Relaxed structures: CaBi

In CaBi, a fraction x of the Ca atoms was replaced by Pt. Every composition used one cell of 12 atoms with 6 of these sites, and the atoms and the lattice relaxed.

CaBi (P63/mmc), relaxed in PBEsol (our DFT code):
{"group": "P6_3/mmc", "cell": {"a": 4.868, "c": 6.571}, "sites": [["Bi", "2a", 0, 0, 0], ["Ca", "2c", "1/3", "2/3", 0.25]]}

CaBi (P63/mmc), relaxed in BEEF-vdW (VASP):
{"group": "P6_3/mmc", "cell": {"a": 4.987, "c": 6.766}, "sites": [["Bi", "2a", 0, 0, 0], ["Ca", "2c", "1/3", "2/3", 0.25]]}

CaBi (P63/mmc), relaxed in LDA (VASP):
{"group": "P6_3/mmc", "cell": {"a": 4.805, "c": 6.525}, "sites": [["Bi", "2a", 0, 0, 0], ["Ca", "2c", "1/3", "2/3", 0.25]]}

CaBi (P63/mmc), relaxed in r2SCAN (our DFT code):
{"group": "P6_3/mmc", "cell": {"a": 4.924, "c": 6.625}, "sites": [["Bi", "2a", 0, 0, 0], ["Ca", "2c", "1/3", "2/3", 0.25]]}

CaBi (P63/mmc), relaxed in HSE06 (our DFT code):
{"group": "P6_3/mmc", "cell": {"a": 4.945, "c": 6.588}, "sites": [["Bi", "2a", 0, 0, 0], ["Ca", "2c", "1/3", "2/3", 0.25]]}

Ca2PtBi3 (R32), unstable to distortion according to a learned potential, relaxed in BEEF-vdW (VASP) (doubtful: this method may have relaxed the cell to another structure than the given one):
{"group": "R32", "cell": {"a": 7.95, "c": 21.381}, "sites": [["Bi", "18f", 0.0196, 0.7435, 0.9035], ["Ca", "3b", 0, 0, 0.5], ["Ca", "9d", 0, 0.3975, 0], ["Pt", "6c", 0, 0, 0.2503]]}

Ca2PtBi3 (R32), unstable to distortion according to a learned potential, relaxed in r2SCAN (our DFT code) (doubtful: this method may have relaxed the cell to another structure than the given one):
{"group": "R32", "cell": {"a": 7.893, "c": 20.941}, "sites": [["Bi", "18f", 0.0222, 0.7338, 0.9033], ["Ca", "3b", 0, 0, 0.5], ["Ca", "9d", 0, 0.3863, 0], ["Pt", "6c", 0, 0, 0.2509]]}

Ca2PtBi3 (R32), unstable to distortion according to a learned potential, relaxed in HSE06 (our DFT code):
{"group": "R32", "cell": {"a": 7.834, "c": 19.781}, "sites": [["Bi", "18f", 0.0197, 0.7551, 0.4055], ["Ca", "3a", 0, 0, 0], ["Ca", "9e", 0, 0.4062, 0.5], ["Pt", "6c", 0, 0, 0.2854]]}

CaPtBi2 (P-6m2), relaxed in PBEsol (our DFT code):
{"group": "P-6m2", "cell": {"a": 4.102, "c": 7.666}, "sites": [["Bi", "2g", 0, 0, 0.2992], ["Ca", "1c", "1/3", "2/3", 0], ["Pt", "1f", "2/3", "1/3", 0.5]]}

CaPtBi2 (P-6m2), relaxed in BEEF-vdW (VASP):
{"group": "P-6m2", "cell": {"a": 4.225, "c": 7.849}, "sites": [["Bi", "2g", 0, 0, 0.3], ["Ca", "1c", "1/3", "2/3", 0], ["Pt", "1f", "2/3", "1/3", 0.5]]}

CaPtBi2 (P-6m2), relaxed in LDA (VASP):
{"group": "P-6m2", "cell": {"a": 4.084, "c": 7.531}, "sites": [["Bi", "2g", 0, 0, 0.2965], ["Ca", "1c", "1/3", "2/3", 0], ["Pt", "1f", "2/3", "1/3", 0.5]]}

CaPtBi2 (P-6m2), relaxed in r2SCAN (our DFT code):
{"group": "P-6m2", "cell": {"a": 4.172, "c": 7.588}, "sites": [["Bi", "2g", 0, 0, 0.2012], ["Ca", "1f", "2/3", "1/3", 0.5], ["Pt", "1c", "1/3", "2/3", 0]]}

CaPtBi2 (P-6m2), relaxed in HSE06 (our DFT code):
{"group": "P-6m2", "cell": {"a": 4.156, "c": 7.649}, "sites": [["Bi", "2g", 0, 0, 0.1983], ["Ca", "1f", "2/3", "1/3", 0.5], ["Pt", "1c", "1/3", "2/3", 0]]}

CaPt5Bi6 (R32), unstable to distortion according to a learned potential, relaxed in BEEF-vdW (VASP):
{"group": "R32", "cell": {"a": 6.73, "c": 23.743}, "sites": [["Bi", "18f", 0.0015, 0.3803, 0.4117], ["Ca", "3b", 0, 0, 0.5], ["Pt", "6c", 0, 0, 0.1669], ["Pt", "9d", 0, 0.6387, 0]]}

CaPt5Bi6 (R32), unstable to distortion according to a learned potential, relaxed in r2SCAN (our DFT code):
{"group": "R32", "cell": {"a": 6.685, "c": 22.898}, "sites": [["Bi", "18f", 0.0036, 0.3829, 0.9121], ["Ca", "3a", 0, 0, 0], ["Pt", "6c", 0, 0, 0.3342], ["Pt", "9e", 0, 0.638, 0.5]]}

CaPt5Bi6 (R32), unstable to distortion according to a learned potential, relaxed in HSE06 (our DFT code):
{"group": "R32", "cell": {"a": 6.659, "c": 23.207}, "sites": [["Bi", "18f", 0.0069, 0.4052, 0.9127], ["Ca", "3a", 0, 0, 0], ["Pt", "6c", 0, 0, 0.3344], ["Pt", "9e", 0, 0.6123, 0.5]]}

PtBi (P63/mmc), relaxed in PBEsol (our DFT code):
{"group": "P6_3/mmc", "cell": {"a": 3.739, "c": 7.453}, "sites": [["Bi", "2a", 0, 0, 0], ["Pt", "2c", "1/3", "2/3", 0.25]]}

PtBi (P63/mmc), relaxed in BEEF-vdW (VASP):
{"group": "P6_3/mmc", "cell": {"a": 3.897, "c": 7.482}, "sites": [["Bi", "2a", 0, 0, 0], ["Pt", "2c", "1/3", "2/3", 0.25]]}

PtBi (P63/mmc), relaxed in LDA (VASP):
{"group": "P6_3/mmc", "cell": {"a": 3.724, "c": 7.41}, "sites": [["Bi", "2a", 0, 0, 0], ["Pt", "2c", "1/3", "2/3", 0.25]]}

PtBi (P63/mmc), relaxed in r2SCAN (our DFT code):
{"group": "P6_3/mmc", "cell": {"a": 3.825, "c": 7.336}, "sites": [["Bi", "2a", 0, 0, 0], ["Pt", "2c", "1/3", "2/3", 0.25]]}

PtBi (P63/mmc), relaxed in HSE06 (our DFT code):
{"group": "P6_3/mmc", "cell": {"a": 3.733, "c": 7.541}, "sites": [["Bi", "2a", 0, 0, 0], ["Pt", "2c", "1/3", "2/3", 0.25]]}
